Relaxed structures: Fm-3m CdO(100) on Cmcm InI(111)

8 cells of CdO(100) on 2 of InI(111), with [01-1] along [10-1]; the film is strained by +1.7% and −1.8% in the plane and +0.3% along its normal. The learned potential PET-MAD placed the film on the substrate, for up to three pairs of terminations. DFT then relaxed up to 6 Å on each side of the interface, with the rest of the substrate held and the rest of the film rigid, and the same atoms of each slab alone.

The interface (80 Cd, 28 I, 28 In and 80 O atoms), relaxed in r2SCAN+rVV10:
216
Lattice="6.7627 0 0 3.2817 13.073 0 0 0 57.6" pbc="T T F"
In 1.951 0.088 6.82
In 6.974 6.624 6.82
I 5.193 0.666 6.852
I 3.452 7.203 6.852
I 1.822 3.262 7.536
I 6.844 9.798 7.536
In 5.273 3.67 7.767
In 3.533 10.206 7.767
In 3.583 5.823 9.81
In 8.605 12.36 9.81
I 6.965 6.407 10.072
I 5.224 12.943 10.072
I 5.346 2.374 10.759
I 3.606 8.91 10.759
In 1.987 3.032 10.867
In 7.009 9.568 10.867
In 7.185 4.93 13.208
In 5.444 11.467 13.208
I 3.803 5.498 13.36
I 8.825 12.035 13.36
I 2.162 1.492 14.037
I 7.185 8.029 14.037
In 5.544 2.061 14.189
In 3.803 8.597 14.189
In 3.903 4.056 16.473
In 8.925 10.593 16.473
I 7.284 4.625 16.625
I 5.544 11.161 16.625
I 5.643 0.619 17.302
I 3.903 7.155 17.302
In 2.262 1.187 17.454
In 7.284 7.723 17.454
In 7.384 3.182 19.738
In 5.643 9.719 19.738
I 4.003 3.751 19.89
I 9.025 10.287 19.89
I 7.384 6.281 20.567
I 5.643 12.818 20.567
In 5.743 0.313 20.719
In 4.003 6.849 20.719
In 4.215 2.398 22.955
In 2.474 8.829 22.967
I 0.737 2.906 23.06
I 5.76 9.463 23.082
I 4.139 5.419 23.832
I 9.203 11.942 23.807
In 5.641 12.75 23.831
In 7.321 6.182 23.962
I 4.532 1.762 26.452
I 2.727 8.44 26.531
I 7.768 4.408 26.774
I 6.309 10.955 26.786
In 9.321 11.486 26.912
In 1.477 0.912 26.999
In 5.667 7.565 27.003
In 4.749 4.602 27.226
O 1.859 0.872 29.293
O 5.33 7.44 29.351
O 5.287 4.122 29.502
Cd 3.589 2.45 29.644
Cd 6.953 2.503 29.647
Cd 7.039 5.74 29.613
Cd 3.502 5.796 29.643
Cd 3.505 9.04 29.614
Cd 6.861 12.271 29.609
O 5.269 0.85 29.716
O 1.869 7.38 29.735
Cd 6.924 9.069 29.663
O 8.542 10.644 29.693
Cd 3.474 12.283 29.672
O 1.955 4.054 29.797
O 5.121 10.655 29.778
O 3.626 5.767 31.943
O 6.897 5.752 31.937
O 6.846 12.318 31.947
Cd 5.274 0.844 32.001
Cd 1.899 0.857 31.994
O 3.583 2.468 31.971
O 6.973 2.475 31.961
Cd 1.892 4.125 32.026
Cd 5.263 4.112 31.967
Cd 5.244 7.401 31.969
Cd 8.614 7.387 32.009
O 3.532 8.992 31.971
O 6.9 9.005 31.983
Cd 5.192 10.652 32.018
Cd 8.584 10.658 31.996
O 3.511 12.325 31.979
O 1.902 0.852 34.319
O 5.283 0.852 34.319
Cd 3.58 2.486 34.319
Cd 6.961 2.486 34.319
O 1.877 4.12 34.319
O 5.258 4.12 34.319
Cd 3.555 5.754 34.319
Cd 6.936 5.754 34.319
O 5.233 7.388 34.319
O 8.614 7.388 34.319
Cd 3.53 9.022 34.319
Cd 6.911 9.022 34.319
O 5.208 10.656 34.319
O 8.59 10.656 34.319
Cd 3.505 12.29 34.319
Cd 6.887 12.29 34.319
Cd 1.902 0.852 36.679
Cd 5.283 0.852 36.679
O 3.58 2.486 36.679
O 6.961 2.486 36.679
Cd 1.877 4.12 36.679
Cd 5.258 4.12 36.679
O 3.555 5.754 36.679
O 6.936 5.754 36.679
Cd 5.233 7.388 36.679
Cd 8.614 7.388 36.679
O 3.53 9.022 36.679
O 6.911 9.022 36.679
Cd 5.208 10.656 36.679
Cd 8.59 10.656 36.679
O 3.505 12.29 36.679
O 6.887 12.29 36.679
O 1.902 0.852 39.038
O 5.283 0.852 39.038
Cd 3.58 2.486 39.038
Cd 6.961 2.486 39.038
O 1.877 4.12 39.038
O 5.258 4.12 39.038
Cd 3.555 5.754 39.038
Cd 6.936 5.754 39.038
O 5.233 7.388 39.038
O 8.614 7.388 39.038
Cd 3.53 9.022 39.038
Cd 6.911 9.022 39.038
O 5.208 10.656 39.038
O 8.59 10.656 39.038
Cd 3.505 12.29 39.038
Cd 6.887 12.29 39.038
Cd 1.902 0.852 41.398
Cd 5.283 0.852 41.398
O 3.58 2.486 41.398
O 6.961 2.486 41.398
Cd 1.877 4.12 41.398
Cd 5.258 4.12 41.398
O 3.555 5.754 41.398
O 6.936 5.754 41.398
Cd 5.233 7.388 41.398
Cd 8.614 7.388 41.398
O 3.53 9.022 41.398
O 6.911 9.022 41.398
Cd 5.208 10.656 41.398
Cd 8.59 10.656 41.398
O 3.505 12.29 41.398
O 6.887 12.29 41.398
O 1.902 0.852 43.758
O 5.283 0.852 43.758
Cd 3.58 2.486 43.758
Cd 6.961 2.486 43.758
O 1.877 4.12 43.758
O 5.258 4.12 43.758
Cd 3.555 5.754 43.758
Cd 6.936 5.754 43.758
O 5.233 7.388 43.758
O 8.614 7.388 43.758
Cd 3.53 9.022 43.758
Cd 6.911 9.022 43.758
O 5.208 10.656 43.758
O 8.59 10.656 43.758
Cd 3.505 12.29 43.758
Cd 6.887 12.29 43.758
Cd 1.902 0.852 46.117
Cd 5.283 0.852 46.117
O 3.58 2.486 46.117
O 6.961 2.486 46.117
Cd 1.877 4.12 46.117
Cd 5.258 4.12 46.117
O 3.555 5.754 46.117
O 6.936 5.754 46.117
Cd 5.233 7.388 46.117
Cd 8.614 7.388 46.117
O 3.53 9.022 46.117
O 6.911 9.022 46.117
Cd 5.208 10.656 46.117
Cd 8.59 10.656 46.117
O 3.505 12.29 46.117
O 6.887 12.29 46.117
O 1.901 0.851 48.446
O 5.282 0.851 48.446
O 1.876 4.119 48.446
O 5.258 4.119 48.446
O 5.233 7.388 48.446
O 8.614 7.388 48.446
O 5.208 10.656 48.446
O 8.589 10.656 48.446
Cd 3.579 2.484 48.456
Cd 6.96 2.484 48.456
Cd 3.554 5.753 48.456
Cd 6.936 5.753 48.456
Cd 3.529 9.021 48.456
Cd 6.911 9.021 48.456
Cd 3.504 12.289 48.456
Cd 6.886 12.289 48.456
Cd 1.901 0.85 50.78
Cd 5.282 0.85 50.78
O 3.577 2.484 50.787
O 6.959 2.484 50.787
Cd 1.876 4.118 50.78
Cd 5.258 4.118 50.78
O 3.552 5.753 50.787
O 6.934 5.753 50.787
Cd 5.233 7.386 50.78
Cd 8.614 7.386 50.78
O 3.527 9.021 50.787
O 6.909 9.021 50.787
Cd 5.208 10.655 50.78
Cd 8.589 10.655 50.78
O 3.502 12.289 50.787
O 6.884 12.289 50.787

The strained slab of Fm-3m CdO(100) alone (80 Cd and 80 O atoms), relaxed in r2SCAN+rVV10:
160
Lattice="6.7627 0 0 3.2817 13.073 0 0 0 34.56" pbc="T T F"
O 1.904 0.856 6.703
O 5.286 0.856 6.704
Cd 3.582 2.49 6.721
Cd 6.964 2.49 6.721
O 1.878 4.125 6.704
O 5.26 4.125 6.703
Cd 3.558 5.759 6.721
Cd 6.939 5.759 6.721
O 1.855 7.393 6.704
O 5.237 7.393 6.704
Cd 3.532 9.027 6.721
Cd 6.913 9.027 6.721
O 5.208 10.661 6.704
O 8.59 10.661 6.703
Cd 3.507 12.295 6.721
Cd 6.888 12.295 6.721
Cd 1.904 0.857 9.043
Cd 5.285 0.857 9.043
O 3.582 2.491 9.046
O 6.963 2.491 9.046
Cd 1.879 4.125 9.043
Cd 5.261 4.125 9.043
O 3.557 5.759 9.046
O 6.939 5.759 9.046
Cd 5.236 7.393 9.043
Cd 8.617 7.393 9.043
O 3.532 9.027 9.046
O 6.913 9.027 9.046
Cd 5.21 10.661 9.043
Cd 8.591 10.661 9.043
O 3.507 12.296 9.046
O 6.888 12.296 9.046
O 1.904 0.857 11.381
O 5.286 0.857 11.381
Cd 3.582 2.491 11.381
Cd 6.964 2.491 11.381
O 1.879 4.125 11.381
O 5.261 4.125 11.381
Cd 3.558 5.759 11.381
Cd 6.939 5.759 11.381
O 5.236 7.394 11.381
O 8.617 7.394 11.381
Cd 3.533 9.028 11.381
Cd 6.914 9.028 11.381
O 5.211 10.662 11.381
O 8.592 10.662 11.381
Cd 3.508 12.296 11.381
Cd 6.889 12.296 11.381
Cd 1.904 0.857 13.741
Cd 5.286 0.857 13.741
O 3.582 2.491 13.741
O 6.964 2.491 13.741
Cd 1.879 4.125 13.741
Cd 5.261 4.125 13.741
O 3.558 5.759 13.741
O 6.939 5.759 13.741
Cd 5.236 7.394 13.741
Cd 8.617 7.394 13.741
O 3.533 9.028 13.741
O 6.914 9.028 13.741
Cd 5.211 10.662 13.741
Cd 8.592 10.662 13.741
O 3.508 12.296 13.741
O 6.889 12.296 13.741
O 1.904 0.857 16.1
O 5.286 0.857 16.1
Cd 3.582 2.491 16.1
Cd 6.964 2.491 16.1
O 1.879 4.125 16.1
O 5.261 4.125 16.1
Cd 3.558 5.759 16.1
Cd 6.939 5.759 16.1
O 5.236 7.394 16.1
O 8.617 7.394 16.1
Cd 3.533 9.028 16.1
Cd 6.914 9.028 16.1
O 5.211 10.662 16.1
O 8.592 10.662 16.1
Cd 3.508 12.296 16.1
Cd 6.889 12.296 16.1
Cd 1.904 0.857 18.46
Cd 5.286 0.857 18.46
O 3.582 2.491 18.46
O 6.964 2.491 18.46
Cd 1.879 4.125 18.46
Cd 5.261 4.125 18.46
O 3.558 5.759 18.46
O 6.939 5.759 18.46
Cd 5.236 7.394 18.46
Cd 8.617 7.394 18.46
O 3.533 9.028 18.46
O 6.914 9.028 18.46
Cd 5.211 10.662 18.46
Cd 8.592 10.662 18.46
O 3.508 12.296 18.46
O 6.889 12.296 18.46
O 1.904 0.857 20.82
O 5.286 0.857 20.82
Cd 3.582 2.491 20.82
Cd 6.964 2.491 20.82
O 1.879 4.125 20.82
O 5.261 4.125 20.82
Cd 3.558 5.759 20.82
Cd 6.939 5.759 20.82
O 5.236 7.394 20.82
O 8.617 7.394 20.82
Cd 3.533 9.028 20.82
Cd 6.914 9.028 20.82
O 5.211 10.662 20.82
O 8.592 10.662 20.82
Cd 3.508 12.296 20.82
Cd 6.889 12.296 20.82
Cd 1.904 0.857 23.179
Cd 5.286 0.857 23.179
O 3.582 2.491 23.179
O 6.964 2.491 23.179
Cd 1.879 4.125 23.179
Cd 5.261 4.125 23.179
O 3.558 5.759 23.179
O 6.939 5.759 23.179
Cd 5.236 7.394 23.179
Cd 8.617 7.394 23.179
O 3.533 9.028 23.179
O 6.914 9.028 23.179
Cd 5.211 10.662 23.179
Cd 8.592 10.662 23.179
O 3.508 12.296 23.179
O 6.889 12.296 23.179
O 1.904 0.857 25.508
O 5.285 0.857 25.508
Cd 3.582 2.49 25.518
Cd 6.963 2.49 25.518
O 1.879 4.125 25.508
O 5.26 4.125 25.508
Cd 3.557 5.758 25.518
Cd 6.938 5.758 25.518
O 5.235 7.393 25.508
O 8.617 7.393 25.508
Cd 3.532 9.026 25.518
Cd 6.913 9.026 25.518
O 5.21 10.661 25.508
O 8.592 10.661 25.508
Cd 3.507 12.294 25.518
Cd 6.888 12.294 25.518
Cd 1.904 0.855 27.842
Cd 5.285 0.855 27.842
O 3.58 2.49 27.849
O 6.961 2.49 27.849
Cd 1.879 4.123 27.842
Cd 5.26 4.123 27.842
O 3.555 5.758 27.849
O 6.936 5.758 27.849
Cd 5.235 7.392 27.842
Cd 8.617 7.392 27.842
O 3.53 9.026 27.849
O 6.911 9.026 27.849
Cd 5.21 10.66 27.842
Cd 8.592 10.66 27.842
O 3.505 12.295 27.849
O 6.886 12.295 27.849
